Relaxed surfaces of HfIn2Ru2 (I4/mmm)

Miller indices refer to the conventional cell with roughly a = 3.3 Å, c = 16.4 Å. A slab's termination, or an adsorbate's site, needn't be the most stable one. Unless it was free, the lattice is the bulk crystal's, which may come from another functional.

A (001) slab with CO added as an adsorbate (CHf8In16ORu16), relaxed in r2SCAN with the first 20 atoms held:
42
Lattice="6.6151 0 0 0 6.6151 0 0 0 29.224" pbc="T T F"
In 0 0 6.214
In 3.308 0 6.214
In 0 3.308 6.214
In 3.308 3.308 6.214
Ru 1.654 1.654 7.737
Ru 4.961 1.654 7.737
Ru 1.654 4.961 7.737
Ru 4.961 4.961 7.737
Hf 0 0 9.307
Hf 3.308 0 9.307
Hf 0 3.308 9.307
Hf 3.308 3.308 9.307
Ru 1.654 1.654 10.878
Ru 4.961 1.654 10.878
Ru 1.654 4.961 10.878
Ru 4.961 4.961 10.878
In 0 0 12.374
In 3.308 0 12.374
In 0 3.308 12.374
In 3.308 3.308 12.374
In 1.654 1.654 14.348
In 4.962 1.654 14.348
In 1.654 4.962 14.348
In 4.961 4.961 14.347
Ru 0 0 15.845
Ru 3.308 0 15.845
Ru 0 3.308 15.845
Ru 3.308 3.308 15.845
Hf 1.654 1.654 17.42
Hf 4.962 1.654 17.421
Hf 1.654 4.962 17.421
Hf 4.962 4.962 17.418
Ru 0.008 0.008 18.987
Ru 3.3 0.008 18.986
Ru 0.008 3.3 18.986
Ru 3.3 3.3 18.986
In 1.654 1.654 20.522
In 4.961 1.654 20.516
In 1.654 4.961 20.516
In 4.961 4.961 20.492
C 1.653 1.653 22.906
O 1.659 1.659 24.04
